Relaxed structures: Fm-3m Cu(111) on Pm-3m MgAg(110)

11 cells of Cu(111) on 4 of MgAg(110), with [2-31] along [001]; the film is strained by +3.6% and −2.9% in the plane and +0.0% along its normal. The learned potential PET-MAD placed the film on the substrate, for up to three pairs of terminations. DFT then relaxed up to 6 Å on each side of the interface, with the rest of the substrate held and the rest of the film rigid, and the same atoms of each slab alone.

The interface (Ag20Cu66Mg20), relaxed in r2SCAN+rVV10:
106
Lattice="6.5716 0 0 0 9.2937 0 0 0 35.84" pbc="T T F"
Mg 0.001 0.001 7.054
Mg 3.287 0.001 7.054
Mg 0.001 4.648 7.054
Mg 3.287 4.648 7.054
Ag 1.644 2.325 7.271
Ag 4.93 2.325 7.271
Ag 1.644 6.972 7.271
Ag 4.93 6.972 7.271
Ag 1.643 4.645 9.411
Ag 4.928 4.645 9.411
Ag 1.643 9.292 9.411
Ag 4.928 9.292 9.411
Mg 0.001 2.321 9.486
Mg 3.286 2.321 9.486
Mg 0.001 6.968 9.486
Mg 3.286 6.968 9.486
Mg 0 0 11.75
Mg 3.286 0 11.75
Ag 1.643 2.323 11.75
Ag 4.929 2.323 11.75
Mg 0 4.647 11.75
Mg 3.286 4.647 11.75
Ag 1.643 6.97 11.75
Ag 4.929 6.97 11.75
Mg 6.555 2.331 14.025
Mg 3.299 6.987 14.041
Ag 1.647 0.011 14.122
Ag 4.933 0.01 14.086
Mg 3.27 2.331 14.098
Ag 1.637 4.661 14.068
Ag 4.921 4.658 14.103
Mg 0.008 6.983 14.068
Ag 1.461 2.29 16.337
Ag 4.998 2.456 16.337
Ag 1.75 6.943 16.325
Ag 4.899 6.975 16.342
Mg 3.355 0.093 16.414
Mg 3.223 4.613 16.389
Mg 0.007 4.735 16.395
Mg 6.566 9.21 16.406
Cu 6.551 3.298 18.609
Cu 1.708 5.052 18.588
Cu 5.894 5.938 18.643
Cu 3.452 6.75 18.573
Cu 5.245 8.453 18.628
Cu 0.575 0.888 18.703
Cu 4.729 1.578 18.702
Cu 2.44 2.539 18.669
Cu 4.233 4.174 18.67
Cu 1.049 7.657 18.67
Cu 2.856 9.271 18.834
Cu 4.396 0.241 20.749
Cu 6.188 1.953 20.727
Cu 3.832 2.789 20.717
Cu 1.428 3.632 20.671
Cu 5.636 4.474 20.683
Cu 3.219 5.31 20.65
Cu 0.821 6.161 20.672
Cu 4.987 7.014 20.675
Cu 2.599 7.815 20.727
Cu 0.208 8.72 20.701
Cu 2.002 1.142 20.764
Cu 5.28 3.079 22.749
Cu 2.891 3.915 22.729
Cu 0.508 4.757 22.73
Cu 4.689 5.596 22.722
Cu 2.301 6.426 22.735
Cu 6.48 7.285 22.724
Cu 4.09 8.122 22.745
Cu 1.7 8.976 22.746
Cu 5.883 0.529 22.751
Cu 3.492 1.382 22.76
Cu 1.091 2.238 22.756
Cu 0.786 0.804 24.785
Cu 4.968 1.649 24.785
Cu 2.578 2.493 24.785
Cu 0.188 3.338 24.785
Cu 4.37 4.183 24.785
Cu 1.981 5.028 24.785
Cu 6.163 5.873 24.785
Cu 3.773 6.718 24.785
Cu 1.383 7.563 24.785
Cu 5.565 8.408 24.785
Cu 3.175 9.252 24.785
Cu 4.645 0.224 26.814
Cu 2.255 1.069 26.814
Cu 6.437 1.914 26.814
Cu 4.048 2.759 26.814
Cu 1.658 3.604 26.814
Cu 5.84 4.449 26.814
Cu 3.45 5.294 26.814
Cu 1.06 6.139 26.814
Cu 5.242 6.984 26.814
Cu 2.853 7.828 26.814
Cu 0.463 8.673 26.814
Cu 6.112 0.489 28.835
Cu 3.722 1.334 28.835
Cu 1.333 2.179 28.835
Cu 5.514 3.023 28.835
Cu 3.125 3.868 28.835
Cu 0.735 4.713 28.835
Cu 4.917 5.558 28.835
Cu 2.527 6.403 28.835
Cu 0.138 7.248 28.835
Cu 4.32 8.093 28.835
Cu 1.93 8.938 28.835

The strained slab of Fm-3m Cu(111) alone (Cu66), relaxed in r2SCAN+rVV10:
66
Lattice="6.5716 0 0 0 9.2937 0 0 0 24" pbc="T T F"
Cu 2.942 0.001 6.938
Cu 0.552 0.846 6.938
Cu 4.734 1.691 6.938
Cu 2.345 2.535 6.938
Cu 6.527 3.38 6.938
Cu 4.137 4.225 6.938
Cu 1.747 5.07 6.938
Cu 5.929 5.915 6.938
Cu 3.54 6.76 6.938
Cu 1.15 7.605 6.938
Cu 5.332 8.45 6.938
Cu 4.408 0.266 8.958
Cu 2.018 1.111 8.958
Cu 6.2 1.956 8.958
Cu 3.811 2.801 8.958
Cu 1.421 3.646 8.958
Cu 5.603 4.491 8.958
Cu 3.213 5.336 8.958
Cu 0.824 6.181 8.958
Cu 5.006 7.025 8.958
Cu 2.616 7.87 8.958
Cu 0.226 8.715 8.958
Cu 5.877 0.532 10.986
Cu 3.488 1.377 10.986
Cu 1.098 2.221 10.986
Cu 5.28 3.066 10.986
Cu 2.89 3.911 10.986
Cu 0.501 4.756 10.986
Cu 4.683 5.601 10.986
Cu 2.293 6.446 10.986
Cu 6.475 7.291 10.986
Cu 4.085 8.136 10.986
Cu 1.695 8.981 10.986
Cu 0.775 0.802 13.012
Cu 4.956 1.647 13.012
Cu 2.567 2.492 13.012
Cu 0.177 3.337 13.012
Cu 4.359 4.182 13.012
Cu 1.969 5.027 13.012
Cu 6.151 5.871 13.012
Cu 3.762 6.716 13.012
Cu 1.372 7.561 13.012
Cu 5.554 8.406 13.012
Cu 3.164 9.251 13.012
Cu 4.634 0.223 15.041
Cu 2.244 1.068 15.041
Cu 6.426 1.913 15.041
Cu 4.036 2.758 15.041
Cu 1.647 3.603 15.041
Cu 5.829 4.447 15.041
Cu 3.439 5.292 15.041
Cu 1.049 6.137 15.041
Cu 5.231 6.982 15.041
Cu 2.841 7.827 15.041
Cu 0.452 8.672 15.041
Cu 6.101 0.487 17.061
Cu 3.711 1.332 17.061
Cu 1.321 2.177 17.061
Cu 5.503 3.022 17.061
Cu 3.114 3.867 17.061
Cu 0.724 4.712 17.061
Cu 4.906 5.557 17.061
Cu 2.516 6.402 17.061
Cu 0.127 7.246 17.061
Cu 4.309 8.091 17.061
Cu 1.919 8.936 17.061
